Relaxed surfaces of InGa2AlO6 (C2/c)

Miller indices refer to the conventional cell with roughly a = 9.5 Å, b = 9.1 Å, c = 5.3 Å, beta = 98.2°. A slab's termination, or an adsorbate's site, needn't be the most stable one. Unless it was free, the lattice is the bulk crystal's, which may come from another functional.

A (150) slab (12 Al, 24 Ga, 12 In and 72 O atoms), relaxed in r2SCAN:
120
Lattice="5.2496 0 0 -1.9051 23.7613 0 0 0 27.7107" pbc="T T F"
O 2.59 0.502 7.186
O -0.165 2.383 7.586
Al 1.158 1.249 7.843
O 1.817 21.344 7.785
Ga 1.747 23.142 8.103
O -1.673 23.58 8.482
Ga 3.877 2.692 8.863
O 4.007 9.448 8.947
O 2.063 2.286 9.058
O 3.601 4.563 9.295
O 1.284 11.424 9.322
In 1.3 20.309 9.367
In 1.858 5.536 9.589
Al 2.641 10.338 9.605
O 0.18 6.681 9.706
O -0.671 20.848 9.781
Ga -0.807 22.689 9.858
Ga -0.095 8.536 9.981
O 1.024 23.212 9.951
O 1.713 8.943 10.306
O 4.659 1.921 10.452
O 0.456 18.654 10.503
Ga 0.118 11.855 10.612
Ga 1.211 2.376 10.694
O 3.555 11.385 10.781
O -0.131 13.708 10.973
O 1.077 4.208 11.085
Al -1.085 19.705 11.134
O 2.446 20.434 11.124
In 4.485 5.32 11.151
Al 3.834 0.439 11.334
In 3.4 14.739 11.296
O -1.753 23.21 11.334
O 1.711 15.866 11.36
O 2.61 6.339 11.495
O 4.376 8.667 11.739
Ga 1.553 17.729 11.666
O 2.301 1.417 11.783
Ga 2.563 8.165 11.772
O 3.39 18.131 11.813
O 0.866 11.095 12.216
Ga 2.683 11.547 12.426
O 3.417 4.07 12.478
O -0.312 20.538 12.536
Ga 1.49 21.068 12.542
Al 1.84 4.976 12.847
O 2.604 13.374 12.754
In 0.761 14.482 12.832
O 1.296 22.881 12.769
O 0.254 5.947 12.92
In 1.273 0.077 12.996
Al -0.012 9.651 13.122
O -1.059 15.563 13.106
O 4.667 1.239 13.152
O 1.524 8.641 13.176
Ga -1.102 17.407 13.378
O 0.717 17.874 13.356
Ga 4.483 3.035 13.501
O 3.678 10.539 13.551
O 1.022 3.536 13.744
O 2.323 20.226 13.967
O -0.334 13.222 14.159
Ga -1.138 20.727 14.21
Ga 4.446 6.355 14.333
O 2.627 5.887 14.354
O 1.821 15.121 14.535
O 4.403 8.198 14.604
Al 3.357 14.11 14.589
O -1.323 22.522 14.558
In 2.071 23.685 14.715
O 3.091 17.815 14.791
O 2.049 0.88 14.941
In 2.584 9.279 14.879
Al 1.505 18.785 14.864
O 0.74 10.387 14.957
Ga 1.855 2.693 15.169
O 3.656 3.224 15.175
O -0.073 19.691 15.233
Ga 0.662 12.215 15.285
O 2.479 12.666 15.495
O -0.045 5.63 15.898
Ga 0.782 15.596 15.939
O 1.043 22.344 15.928
Ga 1.792 6.033 16.045
O -1.031 15.095 15.972
O 0.735 17.423 16.216
O 5.097 0.551 16.377
O 1.634 7.896 16.351
In -0.056 9.022 16.415
Al -0.489 23.323 16.377
O 0.898 3.327 16.587
Al 4.43 4.057 16.577
In -1.14 18.441 16.56
O 2.268 19.554 16.626
O 3.476 10.053 16.737
O -0.21 12.377 16.929
Ga 2.134 21.385 17.017
Ga 3.227 11.906 17.098
O 2.888 5.107 17.208
O -1.314 21.84 17.259
O 1.631 14.818 17.404
Ga 3.44 15.225 17.73
O 2.321 0.549 17.759
Ga 4.152 1.072 17.852
O 4.016 2.914 17.929
O 3.165 17.08 18.005
Al 0.704 13.424 18.105
In 1.486 18.225 18.121
In 2.044 3.452 18.343
O 2.06 12.337 18.389
O -0.257 19.199 18.415
O 1.281 21.476 18.652
O -0.662 14.314 18.764
Ga -0.533 21.069 18.848
O 5.018 0.182 19.229
Ga 1.598 0.619 19.608
O 1.528 2.417 19.926
Al 2.187 22.512 19.868
O 3.509 21.378 20.125
O 0.754 23.259 20.524

A (010) slab (6 Al, 12 Ga, 6 In and 36 O atoms), relaxed in r2SCAN:
60
Lattice="5.2496 0 0 1.3378 9.3329 0 0 0 27.5777" pbc="T T F"
O 5.189 1.008 7.166
O 4.023 8.325 7.166
Al 1.312 0 7.638
Ga 4.021 1.691 8.351
O 3.703 3.579 8.401
O 5.509 5.754 8.401
Ga 5.191 7.642 8.351
In 1.981 4.666 8.502
O 2.212 1.253 8.587
O 1.751 8.08 8.587
O 4.784 1.232 10.049
O 4.428 8.101 10.049
In 4.606 4.666 10.093
Ga 1.338 1.728 10.168
O 1.219 3.581 10.199
O 2.744 5.751 10.199
Ga 2.624 7.605 10.168
Al 3.937 0 11.262
O 2.374 0.987 11.449
O 1.588 8.346 11.449
O 3.554 3.697 11.655
O 5.658 5.636 11.655
Al 1.981 4.666 11.816
O 4.681 1.091 12.865
Ga 4.59 2.951 12.947
Ga 4.622 6.382 12.947
O 4.531 8.242 12.865
In 1.312 0 12.961
O 1.156 3.438 13.015
O 2.807 5.895 13.015
In 3.937 0 14.616
Ga 1.965 2.951 14.63
O 3.78 3.438 14.563
O 5.432 5.895 14.563
Ga 1.997 6.382 14.63
O 2.056 1.091 14.713
O 1.906 8.242 14.713
Al 4.606 4.666 15.761
O 0.929 3.697 15.923
O 3.033 5.636 15.923
O 4.999 0.987 16.129
O 4.213 8.346 16.129
Al 1.312 0 16.316
Ga 3.963 1.728 17.409
O 3.844 3.581 17.379
O 5.369 5.751 17.379
Ga 5.249 7.605 17.409
O 2.159 1.232 17.529
In 1.981 4.666 17.484
O 1.803 8.101 17.529
O 4.836 1.253 18.99
O 4.376 8.08 18.99
In 4.606 4.666 19.076
Ga 1.396 1.691 19.227
O 1.078 3.579 19.177
O 2.884 5.754 19.177
Ga 2.566 7.642 19.227
Al 3.937 0 19.94
O 2.564 1.008 20.411
O 1.399 8.325 20.411

A (20-1) slab (6 Al, 12 Ga, 6 In and 36 O atoms), relaxed in r2SCAN:
60
Lattice="7.9353 0 0 -2.8416 7.409 0 0 0 25.0385" pbc="T T F"
O 0.823 2.196 7.165
O 3.342 4.606 7.201
Ga 1.849 0.917 7.934
O 6.047 3.779 8.034
In 1.761 5.436 8.004
O -2.333 6.948 7.983
Al -0.385 2.837 8.194
O 3.728 1.681 8.279
Ga 4.196 3.449 8.292
O 0.129 6.708 8.285
Ga 4.223 7.28 9.089
O 0.603 4.032 9.175
O 2.476 6.931 9.243
In -1.289 5.419 9.283
O 7.025 1.69 9.417
Al 3.845 0.484 9.729
O 1.953 1.36 9.997
O 3.461 3.995 10.095
Ga 1.827 3.183 10.417
O 5.056 6.322 10.453
O 0.21 6.543 10.921
Ga 6.3 2.285 11.014
O 6.027 4.06 10.979
O 4.638 1.408 11.18
Al 4.441 4.862 11.529
In 1.28 0.133 11.646
O 1.048 3.738 12.022
O 2.973 5.902 12.089
O -0.446 1.44 12.15
Ga 1.189 5.587 12.179
O 2.121 1.508 12.949
Ga 3.905 1.822 12.86
O 5.539 5.969 12.888
O 4.046 3.671 13.016
In 3.813 7.276 13.392
Al 0.653 2.547 13.51
O 0.456 6.001 13.859
Ga -1.206 5.124 14.024
O 4.884 0.866 14.118
O -0.933 3.349 14.06
O 0.038 1.087 14.586
Ga 3.267 4.226 14.622
O 1.633 3.414 14.944
O 3.141 6.049 15.041
Al 1.249 6.925 15.309
O -1.931 5.719 15.622
O 2.618 0.478 15.796
In 6.383 1.99 15.756
Ga 0.871 0.129 15.949
O 4.491 3.377 15.863
Ga 0.898 3.96 16.746
O 4.964 0.701 16.754
Al 5.478 4.572 16.844
O 1.365 5.728 16.759
In 3.332 1.973 17.034
O -0.953 3.63 17.004
O 7.427 0.461 17.055
Ga 3.245 6.492 17.105
O 1.752 2.803 17.837
O 4.27 5.213 17.873
